Relaxed structures from a DFT study of the reaction Ir(EtCp)(cod)* → Ir(cyclo[C(CHCH3)CHCHCHCH])(cod)* + H* on Ir(111) precovered with 3.7 NH per nm²

They can include metastable forms and reference structures, such as a clean host or a free molecule. Learned potentials proposed many of the starting structures, and made any amorphous part.

A slab (H6Ir150N6), relaxed in rev-vdW-DF2 with the first 100 atoms held:
162
Lattice="13.643 0 0 -6.8215 11.8152 0 0 0 32.5" pbc="T T F"
Ir 1.364 0.788 6
Ir 4.093 0.788 6
Ir 6.821 0.788 6
Ir 9.55 0.788 6
Ir 12.279 0.788 6
Ir 0 3.151 6
Ir 2.729 3.151 6
Ir 5.457 3.151 6
Ir 8.186 3.151 6
Ir 10.914 3.151 6
Ir -1.364 5.514 6
Ir 1.364 5.514 6
Ir 4.093 5.514 6
Ir 6.822 5.514 6
Ir 9.55 5.514 6
Ir -2.729 7.877 6
Ir 0 7.877 6
Ir 2.729 7.877 6
Ir 5.457 7.877 6
Ir 8.186 7.877 6
Ir -4.093 10.24 6
Ir -1.364 10.24 6
Ir 1.364 10.24 6
Ir 4.093 10.24 6
Ir 6.822 10.24 6
Ir 0 0 8.228
Ir 2.729 0 8.228
Ir 5.457 0 8.228
Ir 8.186 0 8.228
Ir 10.914 0 8.228
Ir -1.364 2.363 8.228
Ir 1.364 2.363 8.228
Ir 4.093 2.363 8.228
Ir 6.822 2.363 8.228
Ir 9.55 2.363 8.228
Ir -2.729 4.726 8.228
Ir 0 4.726 8.228
Ir 2.729 4.726 8.228
Ir 5.457 4.726 8.228
Ir 8.186 4.726 8.228
Ir -4.093 7.089 8.228
Ir -1.364 7.089 8.228
Ir 1.364 7.089 8.228
Ir 4.093 7.089 8.228
Ir 6.821 7.089 8.228
Ir -5.457 9.452 8.228
Ir -2.729 9.452 8.228
Ir 0 9.452 8.228
Ir 2.729 9.452 8.228
Ir 5.457 9.452 8.228
Ir 0 1.575 10.456
Ir 2.729 1.575 10.456
Ir 5.457 1.575 10.456
Ir 8.186 1.575 10.456
Ir 10.914 1.575 10.456
Ir -1.364 3.938 10.456
Ir 1.364 3.938 10.456
Ir 4.093 3.938 10.456
Ir 6.822 3.938 10.456
Ir 9.55 3.938 10.456
Ir -2.729 6.301 10.456
Ir 0 6.301 10.456
Ir 2.729 6.301 10.456
Ir 5.457 6.301 10.456
Ir 8.186 6.301 10.456
Ir -4.093 8.665 10.456
Ir -1.364 8.665 10.456
Ir 1.364 8.665 10.456
Ir 4.093 8.665 10.456
Ir 6.821 8.665 10.456
Ir -5.457 11.027 10.456
Ir -2.729 11.027 10.456
Ir 0 11.027 10.456
Ir 2.729 11.027 10.456
Ir 5.457 11.027 10.456
Ir 1.364 0.788 12.684
Ir 4.093 0.788 12.684
Ir 6.821 0.788 12.684
Ir 9.55 0.788 12.684
Ir 12.279 0.788 12.684
Ir 0 3.151 12.684
Ir 2.729 3.151 12.684
Ir 5.457 3.151 12.684
Ir 8.186 3.151 12.684
Ir 10.914 3.151 12.684
Ir -1.364 5.514 12.684
Ir 1.364 5.514 12.684
Ir 4.093 5.514 12.684
Ir 6.822 5.514 12.684
Ir 9.55 5.514 12.684
Ir -2.729 7.877 12.684
Ir 0 7.877 12.684
Ir 2.729 7.877 12.684
Ir 5.457 7.877 12.684
Ir 8.186 7.877 12.684
Ir -4.093 10.24 12.684
Ir -1.364 10.24 12.684
Ir 1.364 10.24 12.684
Ir 4.093 10.24 12.684
Ir 6.822 10.24 12.684
Ir 2.728 0.001 14.893
Ir 5.468 0 14.906
Ir 8.189 0.001 14.858
Ir 13.634 0 14.895
Ir -1.366 2.368 14.904
Ir 1.356 2.364 14.899
Ir 4.092 2.374 14.895
Ir 6.835 2.363 14.921
Ir 9.548 2.354 14.926
Ir 0 4.728 14.899
Ir 2.73 4.741 14.918
Ir 5.461 4.726 14.902
Ir 8.185 4.726 14.865
Ir 10.905 4.723 14.908
Ir -1.363 7.088 14.897
Ir 1.368 7.085 14.914
Ir 4.095 7.095 14.89
Ir 6.819 7.077 14.92
Ir 9.551 7.073 14.911
Ir -2.728 9.448 14.888
Ir 8.182 9.447 14.899
Ir 0.017 9.457 14.916
Ir 2.733 9.457 14.908
Ir 5.455 9.451 14.904
Ir 4.092 11.814 14.912
Ir 2.71 1.567 17.064
Ir 5.408 1.601 17.073
Ir 8.182 1.562 17.128
Ir 1.359 3.887 17.081
Ir 4.093 3.893 17.148
Ir 6.808 3.903 17.148
Ir 1.323 8.635 17.126
Ir -4.09 8.662 17.079
Ir -1.375 8.726 17.073
Ir 6.799 8.671 17.064
Ir -5.41 11.007 17.082
Ir -2.74 11.03 17.076
Ir 2.714 11.032 17.147
Ir 0.044 1.586 17.166
Ir 10.931 1.624 17.155
Ir 9.56 3.9 17.151
Ir -1.37 3.96 17.16
Ir -0.011 6.291 17.15
Ir 5.478 6.315 17.16
Ir -2.733 6.356 17.176
Ir 8.189 6.358 17.151
Ir 4.122 8.732 17.179
Ir -0.053 11.009 17.172
Ir 5.465 10.988 17.174
Ir 2.658 6.267 17.282
N 12.3 0.783 18.391
N 8.189 4.742 18.364
N -1.378 5.535 18.426
N 4.144 5.456 18.407
N 2.717 7.965 18.413
N 1.337 11.811 18.398
H 8.145 0.01 19.423
H 12.318 0.778 19.414
H 8.192 4.745 19.389
H 4.16 5.431 19.431
H -1.361 5.527 19.45
H 2.708 7.987 19.437
